Relaxed point defects in SbNa3Sr2O6 (Fddd)

Each is one defect in a periodic cell, named by the atoms that it adds and removes. Nearby atoms may have rearranged, and its site needn't be the most stable one. Unless it was free, the lattice is the bulk crystal's, which may come from another functional.

O in place of one Sr atom (Na18O37Sb6Sr11, charge +1, atomic moments summing to 0.9 μB), loosely relaxed in r2SCAN:
72
Lattice="0 9.8023 0 10.1716 4.9012 0 0 4.9012 -10.3833" pbc="T T T"
O 2.454 6.105 -9.469
Na 2.629 13.441 -9.549
Sr 9.357 18.354 -9.541
Na 5.939 8.577 -9.353
Sr 2.547 8.677 -9.446
Sr 5.97 13.463 -9.418
Na 9.323 13.483 -9.403
O 9.664 11.042 -9.154
O 2.824 11.106 -9.194
O 9.104 15.877 -9.198
O 6.21 15.956 -9.197
O 5.71 10.986 -9.142
Sb 1.138 6.094 -8.009
Na 4.38 6.087 -7.786
O 0.878 8.048 -7.789
O 7.658 8.141 -7.78
Na 7.577 10.931 -7.801
Na 0.882 11.074 -7.796
O 0.922 13.94 -7.838
Sb 7.675 15.901 -7.755
O 4.21 9.043 -7.728
Sb 4.229 11.064 -7.712
O 4.239 13.084 -7.722
O 7.681 13.877 -7.747
O 2.45 6.147 -6.56
O 6.228 6.087 -6.338
Na 9.311 8.433 -6.275
O 2.745 11.042 -6.308
O 5.677 11.083 -6.271
O 9.142 15.912 -6.316
Sr 5.922 8.578 -6.052
Na 5.991 13.482 -6.079
Na 2.523 8.475 -6.034
Sr 9.377 13.355 -6.031
Sr 2.554 13.561 -6.014
O 9.489 10.704 -5.841
O 0.171 5.611 -4.736
O 0.45 4.261 -4.532
Na 0.717 10.928 -4.473
Sr 7.607 6.142 -4.266
Na 4.173 6.191 -4.227
Sr 4.17 11.021 -4.243
Na 7.614 11.019 -4.158
O 0.576 8.69 -4.06
O 7.845 13.432 -4.064
O 4.017 3.83 -3.983
O 4.432 8.553 -4.001
O 7.313 8.652 -3.987
O 2.201 11.85 -3.02
Na 2.393 8.11 -2.771
O 5.909 6.58 -2.574
Sb 5.885 8.598 -2.553
Na 9.258 8.908 -2.621
O 9.265 11.459 -2.567
Na 5.992 13.444 -2.59
Sb 9.334 13.466 -2.649
O 9.298 15.496 -2.615
Sb 2.704 3.845 -2.467
O 2.619 5.771 -2.54
O 5.85 10.625 -2.518
O 1.144 3.811 -1.195
Na 0.837 6.174 -1.165
O 0.616 8.56 -1.191
O 7.891 13.534 -1.168
Sr 0.887 1.257 -1.094
O 4.066 3.572 -1.08
O 4.452 8.616 -1.089
O 7.363 8.556 -1.119
Na 7.653 6.154 -1.028
Sr 7.6 11.051 -0.862
Sr 4.335 6.163 -0.816
Na 4.316 10.977 -0.731

O in place of one Sr atom (Na18O37Sb6Sr11, charge -1, atomic moments summing to 0.9 μB), loosely relaxed in r2SCAN:
72
Lattice="0 9.8023 0 10.1716 4.9012 0 0 4.9012 -10.3833" pbc="T T T"
Sr 2.578 8.648 -9.535
Na 2.56 13.456 -9.52
Sr 5.912 13.509 -9.451
Sr 9.336 18.375 -9.485
O 2.424 6.109 -9.405
Na 5.99 8.581 -9.385
Na 9.356 13.5 -9.436
O 5.701 11.01 -9.191
O 2.807 11.099 -9.205
O 9.65 11.088 -9.213
O 9.103 15.872 -9.169
O 6.228 15.972 -9.142
Sb 1.061 6.148 -7.96
O 0.905 4.164 -7.84
Na 4.342 6.17 -7.796
O 0.873 8.135 -7.818
O 4.247 9.028 -7.763
Na 0.884 11.002 -7.772
Sb 4.23 11.059 -7.752
Na 7.554 11.146 -7.836
O 7.711 8.116 -7.699
O 4.235 13.075 -7.742
O 7.671 13.855 -7.734
Sb 7.689 15.89 -7.716
O 2.407 6.213 -6.538
O 9.458 10.838 -6.53
O 6.222 6.075 -6.308
O 2.776 11.016 -6.332
O 5.694 11.082 -6.324
O 9.151 15.893 -6.289
Na 2.536 8.515 -6.069
Sr 5.96 8.591 -6.063
Na 5.949 13.487 -6.053
Na 9.419 8.476 -6.036
Sr 9.423 13.398 -5.974
Sr 2.514 13.614 -6.01
O 9.725 10.73 -5.19
Sr 4.197 11.032 -4.264
Na 4.14 6.149 -4.218
Sr 7.648 6.141 -4.24
Na 0.833 11.03 -4.228
O 1.095 3.532 -4.057
Na 7.623 11.037 -4.099
O 4.469 8.534 -4.031
O 7.359 8.645 -4.003
O 0.57 8.751 -3.989
O 7.842 13.424 -4.028
O 4.026 13.549 -4.044
Na 9.456 9.103 -2.818
Na 2.408 8.158 -2.746
Sb 2.528 3.749 -2.624
O 2.594 5.724 -2.57
O 5.919 6.568 -2.589
Sb 5.91 8.585 -2.573
O 2.549 11.535 -2.598
Sb 9.324 13.443 -2.577
Na 5.927 13.493 -2.578
O 5.893 10.603 -2.548
O 9.25 11.47 -2.5
O 9.255 15.457 -2.544
O 4.005 3.65 -1.16
O 1.084 3.773 -1.156
Na 0.851 6.145 -1.168
O 0.611 8.533 -1.119
O 4.455 8.602 -1.135
O 7.351 8.552 -1.122
O 7.832 13.529 -1.097
Sr 0.824 1.262 -1.014
Na 7.629 6.158 -0.983
Na 4.134 11.006 -0.982
Sr 4.271 6.116 -0.876
Sr 7.587 11.046 -0.837

O in place of one Sr atom (Na18O37Sb6Sr11, charge -3, atomic moments summing to 0.9 μB), loosely relaxed in r2SCAN:
72
Lattice="0 9.8023 0 10.1716 4.9012 0 0 4.9012 -10.3833" pbc="T T T"
Sr 2.599 8.596 -9.511
Na 5.899 8.716 -9.517
Sr 5.871 13.537 -9.521
Sr 9.276 18.478 -9.469
Na 2.416 13.553 -9.411
O 2.278 6.158 -9.259
O 2.732 11.143 -9.288
O 5.615 11.109 -9.254
O 9.534 11.203 -9.34
O 9.016 15.923 -9.272
O 6.09 16.016 -9.313
Na 9.28 13.547 -9.202
O 0.817 4.247 -7.869
O 7.482 8.171 -7.908
O 0.885 8.261 -7.878
Na 4.156 6.019 -7.778
Sb 0.789 6.267 -7.834
O 4.201 9.127 -7.807
Na 0.687 10.747 -7.778
Sb 4.158 11.138 -7.812
O 4.134 13.154 -7.793
O 7.497 13.975 -7.838
Sb 7.56 15.958 -7.823
Na 7.661 11.545 -7.681
O 9.506 11.091 -6.484
O 6.067 6.149 -6.392
O 2.29 6.269 -6.391
Na 9.149 8.719 -6.357
O 2.694 11.042 -6.413
O 5.595 11.174 -6.352
O 8.981 16.141 -6.43
Na 2.404 8.659 -6.2
Sr 5.884 8.664 -6.151
Na 5.936 13.527 -6.106
Sr 2.308 13.534 -5.996
O 0.248 4.157 -4.702
Na 0.469 10.898 -4.717
Sr 0.752 6.45 -4.454
Sr 7.603 6.079 -4.407
Na 4.208 6.172 -4.315
Sr 4.065 11.089 -4.272
Na 7.693 11.167 -4.323
O 4.42 8.6 -4.069
O 7.304 8.626 -4.113
O 4.173 13.558 -4.005
O 0.69 8.815 -3.877
O 7.851 13.494 -3.936
O 1.598 2.767 -3.844
Na 9.382 8.52 -2.82
O 2.539 5.624 -2.747
Sb 5.924 8.638 -2.667
O 5.968 10.65 -2.683
O 9.249 5.814 -2.6
O 5.903 6.616 -2.647
O 9.359 11.572 -2.576
Na 6.007 13.536 -2.574
Sb 9.326 13.593 -2.588
Sb 2.762 3.628 -2.511
Na 2.561 8.881 -2.531
O 2.974 11.45 -2.119
O 1.227 3.798 -1.184
O 7.354 8.594 -1.207
O 4.493 8.695 -1.2
O 4.206 3.833 -1.076
Na 0.872 6.149 -1.073
O 0.597 8.629 -1.086
O 7.872 13.6 -1.11
Sr 0.867 1.337 -1.001
Na 7.637 6.232 -0.981
Sr 4.167 6.263 -0.971
Sr 7.666 11.066 -0.958
Na 4.515 11.069 -0.721

O in place of one Sb atom (Na18O37Sb5Sr12, charge -1, atomic moments summing to 1.7 μB), loosely relaxed in r2SCAN:
72
Lattice="0 9.8023 0 10.1716 4.9012 0 0 4.9012 -10.3833" pbc="T T T"
Na 9.09 13.645 -9.756
O 2.845 5.944 -9.59
Sr 5.843 13.524 -9.459
Sr 2.58 8.433 -9.439
Na 5.962 8.576 -9.369
O 9.266 11.311 -9.384
Na 2.536 13.446 -9.387
Sr 9.365 18.426 -9.421
O 9.079 15.915 -9.26
O 2.799 10.946 -9.218
O 5.675 10.968 -9.195
O 6.219 15.986 -9.211
O 0.106 6.615 -8.348
O 0.444 8.002 -8.265
O 7.665 8.129 -7.764
Sb 4.205 10.981 -7.755
Na 0.877 11.153 -7.773
O 4.221 12.989 -7.766
O 0.857 13.398 -7.802
O 7.619 13.88 -7.808
Sb 7.665 15.907 -7.784
Na 4.273 6.242 -7.711
O 4.248 8.952 -7.736
Na 7.521 11.095 -7.707
O 9.114 15.865 -6.357
O 6.248 6.077 -6.334
O 2.779 10.941 -6.304
O 5.655 11.049 -6.323
Na 9.384 8.571 -6.172
Sr 9.351 13.361 -6.151
Sr 2.54 13.683 -6.167
Sr 6.002 8.58 -6.059
Na 5.901 13.493 -6.148
O 9.07 10.889 -5.97
O 2.746 6.314 -5.92
Na 2.787 8.565 -5.853
Sr 0.878 6.128 -4.363
Sr 7.688 6.113 -4.297
Na 0.906 11.035 -4.295
Sr 4.25 11.079 -4.273
Na 4.236 6.134 -4.224
Na 7.66 11.012 -4.195
O 0.625 8.621 -4.057
O 1.111 3.656 -4.042
O 4.516 8.562 -4.029
O 7.417 8.587 -3.985
O 4.013 13.529 -4.005
O 7.909 13.455 -4.032
Sb 2.544 3.689 -2.591
O 2.523 5.705 -2.552
O 5.968 6.537 -2.583
Na 2.564 8.484 -2.588
Sb 5.953 8.563 -2.583
Na 9.369 8.557 -2.61
O 5.947 10.582 -2.586
O 2.528 11.47 -2.603
O 9.367 11.484 -2.564
Sb 9.364 13.498 -2.591
Na 5.944 13.572 -2.601
O 9.39 15.518 -2.579
O 4.5 8.566 -1.177
O 7.899 13.574 -1.153
O 3.999 3.627 -1.143
O 1.1 3.694 -1.138
O 0.632 8.553 -1.142
O 7.396 8.561 -1.113
Na 7.648 6.153 -0.987
Na 4.245 10.995 -0.982
Na 0.86 6.117 -0.918
Sr 4.247 6.088 -0.873
Sr 7.602 11.113 -0.914
Sr 0.943 1.2 -0.845

O in place of one Sb atom (Na18O37Sb5Sr12, charge -3, atomic moments summing to 1.7 μB), loosely relaxed in r2SCAN:
72
Lattice="0 9.8023 0 10.1716 4.9012 0 0 4.9012 -10.3833" pbc="T T T"
O 2.841 5.948 -9.657
O 9.085 11.185 -9.642
Sr 2.593 8.38 -9.463
Sr 5.888 13.478 -9.486
Na 9.245 13.453 -9.508
Na 5.984 8.566 -9.405
Na 2.505 13.459 -9.394
Sr 9.368 18.548 -9.368
O 2.82 10.965 -9.259
O 9.056 15.866 -9.25
O 5.662 10.958 -9.226
O 6.211 15.948 -9.213
O 0.767 7.4 -7.889
Na 4.23 6.181 -7.756
O 7.637 8.102 -7.777
O 0.844 8.813 -7.802
O 4.263 8.953 -7.782
Sb 4.211 10.986 -7.792
Na 0.852 11.102 -7.789
Na 7.64 11.075 -7.798
O 4.235 13.003 -7.794
O 0.851 13.342 -7.799
O 7.614 13.853 -7.791
Sb 7.661 15.886 -7.782
O 5.659 11.044 -6.357
O 6.218 6.056 -6.345
O 2.815 10.954 -6.326
O 9.061 15.865 -6.32
Na 9.368 8.569 -6.191
Na 5.889 13.467 -6.165
Sr 2.499 13.662 -6.21
Na 2.622 8.543 -6.077
Sr 5.979 8.573 -6.083
Sr 9.284 13.266 -6.113
O 2.765 6.283 -5.927
O 9.032 10.854 -5.914
Sr 0.852 6.1 -4.429
Sr 7.645 6.08 -4.29
Na 0.86 11.005 -4.29
Sr 4.232 11.058 -4.307
Na 4.206 6.14 -4.243
Na 7.665 10.973 -4.184
O 0.597 8.584 -4.05
O 1.088 3.625 -4.047
O 4.505 8.57 -4.029
O 7.389 8.56 -4.002
O 7.868 13.423 -4.01
O 4.006 13.5 -4.02
Sb 2.529 3.658 -2.611
O 2.501 5.673 -2.568
O 5.938 6.534 -2.597
Na 2.523 8.553 -2.599
Sb 5.937 8.564 -2.595
Na 9.349 8.553 -2.592
O 5.938 10.593 -2.597
O 2.503 11.442 -2.623
O 9.369 11.448 -2.559
Na 5.932 13.475 -2.598
Sb 9.342 13.464 -2.578
O 9.373 15.48 -2.621
O 4.005 3.617 -1.181
O 4.485 8.558 -1.187
O 7.369 8.57 -1.156
O 7.864 13.506 -1.168
O 1.1 3.68 -1.14
O 0.61 8.53 -1.14
Na 7.66 6.142 -0.96
Na 4.213 10.974 -1.008
Na 0.853 6.107 -0.9
Sr 4.233 6.077 -0.902
Sr 7.636 11.061 -0.884
Sr 0.848 1.2 -0.761

O in place of one Sb atom (Na18O37Sb5Sr12, charge -5), loosely relaxed in r2SCAN:
72
Lattice="0 9.8023 0 10.1716 4.9012 0 0 4.9012 -10.3833" pbc="T T T"
O 2.86 6.041 -9.718
O 9.026 11.192 -9.703
Sr 5.902 13.518 -9.495
Sr 2.5 8.381 -9.379
Na 5.932 8.591 -9.422
Na 9.338 13.418 -9.354
Sr 9.342 18.613 -9.394
O 2.824 11.036 -9.267
Na 2.483 13.61 -9.34
O 9.031 15.907 -9.27
O 5.644 11.02 -9.235
O 6.209 15.995 -9.229
O 0.878 4.636 -7.848
Na 4.158 6.174 -7.784
O 7.617 8.162 -7.792
O 0.843 8.666 -7.796
O 4.275 9.016 -7.801
Na 0.841 10.852 -7.797
Sb 4.202 11.038 -7.793
Na 7.676 11.081 -7.797
O 0.816 12.941 -7.764
O 4.233 13.065 -7.793
O 7.582 13.912 -7.788
Sb 7.653 15.936 -7.798
O 6.203 6.112 -6.362
O 5.655 11.095 -6.367
Na 9.368 8.713 -6.25
O 2.832 11.003 -6.316
O 9.024 15.925 -6.323
Na 2.515 8.516 -6.227
Sr 9.363 13.271 -6.212
Na 5.919 13.503 -6.171
Sr 2.501 13.717 -6.192
Sr 5.944 8.609 -6.093
O 2.816 6.291 -5.87
O 9.016 10.926 -5.868
Sr 0.836 6.156 -4.483
Sr 7.638 6.103 -4.316
Na 0.848 11.047 -4.321
Sr 4.232 11.09 -4.321
Na 4.196 6.181 -4.208
Na 7.668 11.035 -4.186
O 1.089 3.667 -4.057
O 0.591 8.641 -4.036
O 4.502 8.616 -4.022
O 7.369 8.573 -4.01
O 4.006 13.527 -4.03
O 7.842 13.48 -3.988
O 2.498 11.475 -2.656
Sb 2.525 3.693 -2.608
O 2.486 5.708 -2.561
O 5.924 6.555 -2.602
Na 9.349 8.508 -2.591
Sb 5.928 8.594 -2.606
Na 2.511 8.658 -2.596
O 5.934 10.63 -2.603
Na 5.929 13.53 -2.599
Sb 9.335 13.515 -2.591
O 9.366 15.537 -2.635
O 9.371 11.501 -2.541
O 1.095 3.715 -1.165
O 4.021 3.671 -1.215
O 4.488 8.579 -1.198
O 7.35 8.607 -1.182
O 7.853 13.533 -1.171
O 0.6 8.582 -1.139
Na 7.642 6.176 -0.979
Na 4.206 11.046 -1.014
Na 0.842 6.144 -0.888
Sr 4.205 6.108 -0.895
Sr 7.642 11.082 -0.892
Sr 0.85 1.249 -0.677

O in place of one Sb atom (Na18O37Sb5Sr12, charge -7), loosely relaxed in r2SCAN:
72
Lattice="0 9.8023 0 10.1716 4.9012 0 0 4.9012 -10.3833" pbc="T T T"
Na 9.318 13.3 -10.202
O 3.099 15.734 -9.689
Na 5.742 8.503 -9.37
Sr 6.191 13.227 -9.358
O 0.386 6.758 -9.347
O 7.938 11.653 -9.293
Na 2.511 13.569 -9.305
Sr 9.415 9.441 -9.249
O 2.668 11.006 -9.2
O 9.012 15.675 -9.22
O 6.223 15.953 -9.199
Sr 2.27 8.196 -9.119
O 5.404 10.806 -9.114
O 7.576 8.201 -7.861
Na 0.716 11.112 -7.938
Na 4.282 6.004 -7.778
O 4.226 12.997 -7.769
O 0.793 13.383 -7.803
Sb 7.639 15.956 -7.753
Sb 4.044 10.978 -7.701
O 4.164 8.959 -7.597
Na 7.198 10.592 -7.603
O 7.47 14.024 -7.485
Sr 9.367 12.503 -7.427
O 1.021 8.959 -7.222
O 6.161 6.212 -6.266
O 5.549 11.063 -6.261
O 9.014 16.135 -6.315
Na 9.356 8.538 -6.216
O 2.766 11.102 -6.182
Sr 2.431 13.671 -6.185
Na 5.827 13.484 -6.058
Na 2.7 8.432 -5.951
Sr 5.96 8.575 -6.012
O 2.776 6.219 -5.893
O 9.003 10.683 -5.923
Na 0.702 10.245 -5.407
Sr 0.778 6.26 -4.515
Sr 7.741 5.982 -4.327
Na 4.272 6.146 -4.268
Sr 4.246 11.098 -4.235
Na 7.743 11.108 -4.171
O 1.206 3.854 -4.011
O 7.426 8.492 -4.014
O 4.539 8.582 -3.965
O 4.143 13.617 -4.014
O 0.722 8.623 -3.793
O 7.901 13.436 -3.795
Na 9.482 8.477 -2.747
Sb 2.632 3.829 -2.59
O 6 6.517 -2.557
Sb 6.037 8.559 -2.573
O 6.034 10.592 -2.606
O 2.718 11.66 -2.615
O 9.384 5.731 -2.479
O 2.585 5.86 -2.544
Na 2.623 8.308 -2.546
Na 5.994 13.663 -2.508
O 9.434 11.483 -2.449
Sb 9.413 13.509 -2.446
O 1.18 3.791 -1.177
O 4.115 3.774 -1.166
O 7.525 8.637 -1.236
O 4.65 8.554 -1.141
Na 7.691 6.152 -0.995
O 0.644 8.555 -0.958
O 7.948 13.577 -1.001
Sr 1.282 1.14 -0.936
Na 4.487 11.012 -0.882
Sr 4.206 6.138 -0.765
Na 0.891 6.16 -0.774
Sr 7.686 11.14 -0.807

O in place of one Sb atom (Na18O37Sb5Sr12, charge -2, atomic moments summing to 0.8 μB), loosely relaxed in r2SCAN:
72
Lattice="0 9.8023 0 10.1716 4.9012 0 0 4.9012 -10.3833" pbc="T T T"
Na 9.075 13.645 -9.758
O 2.876 5.971 -9.657
Sr 5.815 13.541 -9.456
Sr 2.6 8.376 -9.441
Na 5.976 8.576 -9.369
O 9.245 11.329 -9.43
Na 2.515 13.508 -9.351
Sr 9.406 18.44 -9.379
O 9.071 15.905 -9.261
O 2.805 10.935 -9.219
O 5.681 10.976 -9.194
O 6.226 15.987 -9.206
O 0.122 6.637 -8.409
O 0.44 8.041 -8.3
O 7.668 8.123 -7.761
Sb 4.203 10.974 -7.756
Na 0.872 11.144 -7.765
O 4.217 12.982 -7.759
O 0.851 13.364 -7.788
O 7.602 13.873 -7.808
Sb 7.666 15.901 -7.78
Na 4.226 6.234 -7.726
O 4.27 8.947 -7.745
Na 7.546 11.102 -7.695
O 6.242 6.081 -6.334
O 2.784 10.905 -6.303
O 5.651 11.049 -6.326
O 9.102 15.842 -6.349
Na 9.394 8.612 -6.183
Sr 9.347 13.302 -6.166
Sr 2.503 13.701 -6.19
Sr 6.018 8.588 -6.059
Na 5.892 13.495 -6.144
O 2.735 6.304 -5.907
Na 2.795 8.537 -5.868
O 9.03 10.898 -5.92
Sr 0.855 6.12 -4.39
Sr 7.693 6.104 -4.298
Na 0.902 11.031 -4.301
Sr 4.247 11.083 -4.282
Na 4.225 6.134 -4.232
Na 7.668 11.01 -4.176
O 1.105 3.651 -4.041
O 0.614 8.621 -4.049
O 4.528 8.568 -4.027
O 7.418 8.571 -3.971
O 4.023 13.528 -4.009
O 7.904 13.46 -4.009
Sb 2.546 3.692 -2.603
O 5.974 6.53 -2.574
Na 2.561 8.478 -2.593
Sb 5.957 8.559 -2.578
Na 9.376 8.555 -2.606
O 5.951 10.58 -2.587
O 2.527 11.472 -2.623
Sb 9.366 13.503 -2.575
Na 5.944 13.585 -2.599
O 9.395 15.524 -2.573
O 2.519 5.709 -2.548
O 9.366 11.49 -2.538
O 4.012 3.641 -1.166
O 4.503 8.556 -1.186
O 1.109 3.693 -1.145
O 0.637 8.554 -1.135
O 7.392 8.569 -1.103
O 7.896 13.581 -1.137
Na 7.666 6.157 -0.97
Na 4.245 11.002 -1.002
Na 0.865 6.116 -0.91
Sr 4.241 6.087 -0.866
Sr 7.6 11.127 -0.903
Sr 0.979 1.194 -0.809

O in place of one Sb atom (Na18O37Sb5Sr12, charge -4, atomic moments summing to 0.9 μB), loosely relaxed in r2SCAN:
72
Lattice="0 9.8023 0 10.1716 4.9012 0 0 4.9012 -10.3833" pbc="T T T"
O 9.086 11.181 -9.652
O 2.854 15.748 -9.699
Na 9.267 13.442 -9.479
Sr 5.88 13.484 -9.484
Sr 2.585 8.316 -9.446
Na 5.972 8.558 -9.407
Na 2.508 13.511 -9.362
Sr 9.387 18.559 -9.354
O 2.829 10.981 -9.259
O 9.057 15.873 -9.254
O 5.667 10.962 -9.224
O 6.221 15.947 -9.213
O 0.729 7.514 -7.93
Na 4.196 6.149 -7.787
O 7.628 8.111 -7.789
O 0.866 8.936 -7.786
O 4.261 8.958 -7.784
Sb 4.211 10.991 -7.791
Na 7.67 11.048 -7.773
Na 0.85 11.124 -7.787
O 4.244 13.009 -7.778
O 0.846 13.324 -7.789
O 7.615 13.86 -7.793
Sb 7.662 15.892 -7.783
O 6.209 6.059 -6.351
O 5.651 11.042 -6.357
O 2.816 10.962 -6.322
O 9.048 15.88 -6.318
Na 9.363 8.613 -6.202
Na 5.903 13.459 -6.163
Sr 2.484 13.682 -6.221
Na 2.593 8.534 -6.114
Sr 5.982 8.576 -6.085
Sr 9.301 13.217 -6.138
O 2.758 6.286 -5.923
O 9.028 10.851 -5.877
Sr 0.816 6.089 -4.452
Sr 7.648 6.065 -4.3
Na 0.856 11.005 -4.302
Sr 4.234 11.054 -4.306
Na 4.185 6.138 -4.241
Na 7.669 10.967 -4.183
O 0.598 8.584 -4.051
O 1.095 3.623 -4.042
O 7.38 8.53 -3.994
O 4.508 8.563 -4.029
O 7.864 13.425 -4.004
O 4.011 13.499 -4.018
Sb 2.531 3.657 -2.605
O 2.497 5.672 -2.56
O 5.936 6.51 -2.597
Na 2.521 8.528 -2.599
Sb 5.937 8.544 -2.594
Na 9.353 8.527 -2.595
O 5.94 10.576 -2.597
O 2.505 11.443 -2.642
Na 5.935 13.486 -2.598
Sb 9.344 13.464 -2.583
O 9.377 15.481 -2.621
O 9.37 11.45 -2.539
O 4.013 3.621 -1.187
O 4.494 8.531 -1.194
O 7.367 8.56 -1.154
O 7.862 13.504 -1.169
O 1.099 3.679 -1.138
O 0.608 8.531 -1.142
Na 7.67 6.135 -0.961
Na 4.214 10.969 -1.011
Na 0.855 6.109 -0.885
Sr 4.229 6.063 -0.892
Sr 7.636 11.057 -0.884
Sr 0.896 1.188 -0.731

O in place of one Sb atom (Na18O37Sb5Sr12, charge -6, atomic moments summing to 0.9 μB), loosely relaxed in r2SCAN:
72
Lattice="0 9.8023 0 10.1716 4.9012 0 0 4.9012 -10.3833" pbc="T T T"
Na 9.338 13.447 -10.15
O 2.908 5.989 -9.666
Na 5.777 8.516 -9.393
Sr 6.21 13.254 -9.376
O 0.233 6.706 -9.305
Sr 9.419 9.257 -9.261
O 8.156 11.609 -9.291
Na 2.518 13.564 -9.322
Sr 2.286 8.29 -9.164
O 2.732 11.008 -9.206
O 9.001 15.727 -9.234
O 6.189 15.925 -9.196
O 5.527 10.861 -9.129
O 7.571 8.193 -7.863
Na 0.743 11.118 -7.94
Na 4.235 6.03 -7.783
O 4.261 13.021 -7.791
O 0.821 13.357 -7.795
Sb 7.63 15.954 -7.754
O 4.205 8.98 -7.664
Sb 4.111 11.002 -7.721
Na 7.281 10.59 -7.583
O 7.494 14.006 -7.525
O 1.042 8.972 -7.278
Sr 9.388 12.54 -7.279
O 6.159 6.19 -6.288
O 5.589 11.064 -6.277
O 9.009 16.11 -6.323
Na 9.374 8.515 -6.197
O 2.813 11.1 -6.213
Sr 2.456 13.665 -6.177
Na 5.851 13.496 -6.057
Na 2.719 8.442 -5.991
Sr 5.953 8.564 -6.008
O 2.769 6.224 -5.893
O 9.026 10.658 -5.894
Na 0.728 10.267 -5.412
Sr 0.798 6.226 -4.479
Sr 7.725 5.984 -4.326
Na 4.256 6.14 -4.255
Sr 4.249 11.1 -4.236
Na 7.729 11.085 -4.171
O 1.213 3.816 -3.99
O 7.408 8.495 -3.996
O 4.529 8.577 -3.956
O 4.136 13.607 -3.986
O 0.702 8.609 -3.825
O 7.877 13.422 -3.82
Na 9.452 8.515 -2.751
Sb 2.632 3.81 -2.568
Na 2.613 8.314 -2.555
Sb 6.019 8.562 -2.555
O 6.01 10.586 -2.586
O 2.728 11.635 -2.575
O 9.36 5.719 -2.503
O 2.577 5.84 -2.521
O 5.993 6.524 -2.54
O 9.41 11.472 -2.453
Sb 9.39 13.495 -2.482
Na 5.979 13.647 -2.509
O 1.154 3.783 -1.151
O 7.515 8.624 -1.202
O 4.095 3.761 -1.124
O 4.637 8.566 -1.106
Sr 1.173 1.169 -0.999
Na 7.695 6.146 -0.995
O 0.628 8.559 -0.986
O 7.935 13.576 -1.018
Sr 4.228 6.135 -0.77
Na 0.884 6.183 -0.818
Na 4.387 11.01 -0.85
Sr 7.643 11.153 -0.821

Na in place of one O atom (Na19O35Sb6Sr12, charge +1), loosely relaxed in r2SCAN:
72
Lattice="0 9.8023 0 10.1716 4.9012 0 0 4.9012 -10.3833" pbc="T T T"
Na 9.108 13.386 -9.75
Sr 2.706 8.419 -9.615
Sr 5.886 13.451 -9.465
Na 2.572 13.57 -9.511
Sr 9.265 18.499 -9.517
Na 5.989 8.545 -9.406
O 2.411 6.053 -9.321
O 9.455 11.121 -9.336
O 2.616 10.936 -9.17
O 5.578 10.908 -9.218
O 6.26 15.939 -9.212
O 9.223 15.854 -9.213
O 0.844 4.279 -7.794
Na 4.267 6.17 -7.771
Sb 0.848 6.284 -7.792
O 7.721 8.078 -7.755
Sb 4.138 10.957 -7.781
Na 7.595 11.074 -7.804
Na 0.81 11.927 -7.818
O 4.146 12.972 -7.825
O 7.699 13.837 -7.849
Sb 7.728 15.862 -7.802
O 4.15 8.93 -7.722
Na 0.937 9.803 -7.704
O 2.636 10.944 -6.365
O 5.6 11.036 -6.366
O 6.289 15.818 -6.361
O 9.249 15.837 -6.407
O 9.457 10.95 -6.267
O 2.408 6.204 -6.242
Na 5.873 13.452 -6.172
Sr 5.983 8.55 -6.117
Na 9.292 8.666 -6.064
Sr 2.584 13.576 -6.072
Sr 9.156 13.319 -5.976
Na 2.791 8.448 -5.784
Sr 0.842 6.096 -4.281
Sr 7.662 6.116 -4.291
Na 0.858 10.99 -4.303
Sr 4.238 11.024 -4.291
Na 4.232 6.093 -4.215
Na 7.646 10.963 -4.19
O 1.082 3.609 -4.057
O 4.485 8.509 -4.059
O 0.591 8.584 -4.052
O 4.003 13.504 -4.056
O 7.392 8.588 -4.036
O 7.838 13.408 -3.998
Sb 2.538 3.65 -2.627
O 2.534 5.658 -2.589
O 5.935 6.535 -2.597
Sb 5.934 8.547 -2.596
Na 2.525 8.551 -2.58
Na 9.339 8.557 -2.612
O 5.934 10.554 -2.6
O 2.538 11.442 -2.617
O 9.326 11.443 -2.579
Na 5.932 13.487 -2.6
Sb 9.329 13.452 -2.577
O 9.334 15.459 -2.611
O 4.028 3.604 -1.206
O 1.105 3.683 -1.152
O 4.472 8.585 -1.161
O 0.607 8.509 -1.139
O 7.385 8.511 -1.135
O 7.86 13.505 -1.148
Na 7.64 6.103 -0.981
Na 4.222 10.959 -1.008
Sr 0.847 1.197 -0.916
Na 0.832 6.086 -0.887
Sr 4.206 6.113 -0.905
Sr 7.626 11.023 -0.902
